Relaxed crystal structures

NaTl2TaTe4 (I-42m), relaxed in r2SCAN+rVV10:
{"group": "I-42m", "cell": {"a": 8.441, "c": 7.654}, "sites": [["Tl", "4c", 0, 0.5, 0], ["Na", "2a", 0, 0, 0], ["Ta", "2b", 0, 0, 0.5], ["Te", "8i", 0.1802, 0.1802, 0.3061]]}

Na2TlGaTe4 (I-42m), relaxed in r2SCAN+rVV10:
{"group": "I-42m", "cell": {"a": 8.204, "c": 7.089}, "sites": [["Na", "4c", 0, 0.5, 0], ["Tl", "2a", 0, 0, 0], ["Ga", "2b", 0, 0, 0.5], ["Te", "8i", 0.1832, 0.1832, 0.2761]]}

Tl2CdSiTe4 (I-42m), relaxed in PBEsol:
{"group": "I-42m", "cell": {"a": 8.341, "c": 6.967}, "sites": [["Tl", "4c", 0, 0.5, 0], ["Cd", "2a", 0, 0, 0], ["Si", "2b", 0, 0, 0.5], ["Te", "8i", 0.1733, 0.1733, 0.2812]]}

Na2TlAlTe4 (I-42m), relaxed in r2SCAN+rVV10:
{"group": "I-42m", "cell": {"a": 8.224, "c": 7.101}, "sites": [["Na", "4c", 0, 0.5, 0], ["Tl", "2a", 0, 0, 0], ["Al", "2b", 0, 0, 0.5], ["Te", "8i", 0.1822, 0.1822, 0.2761]]}

Na2TlInTe4 (I-42m), relaxed in r2SCAN+rVV10:
{"group": "I-42m", "cell": {"a": 8.281, "c": 7.24}, "sites": [["Na", "4c", 0, 0.5, 0], ["Tl", "2a", 0, 0, 0], ["In", "2b", 0, 0, 0.5], ["Te", "8i", 0.1888, 0.1888, 0.2581]]}

K2TlInTe4 (I-42m), relaxed in PBEsol:
{"group": "I-42m", "cell": {"a": 8.554, "c": 7.316}, "sites": [["K", "4c", 0, 0.5, 0], ["Tl", "2a", 0, 0, 0], ["In", "2b", 0, 0, 0.5], ["Te", "8i", 0.1817, 0.1817, 0.2567]]}

K2TlGaTe4 (I-42m), relaxed in PBEsol:
{"group": "I-42m", "cell": {"a": 8.51, "c": 7.172}, "sites": [["K", "4c", 0, 0.5, 0], ["Tl", "2a", 0, 0, 0], ["Ga", "2b", 0, 0, 0.5], ["Te", "8i", 0.1755, 0.1755, 0.273]]}

K2TlAlTe4 (I-42m), relaxed in PBEsol:
{"group": "I-42m", "cell": {"a": 8.526, "c": 7.167}, "sites": [["K", "4c", 0, 0.5, 0], ["Tl", "2a", 0, 0, 0], ["Al", "2b", 0, 0, 0.5], ["Te", "8i", 0.175, 0.175, 0.2731]]}
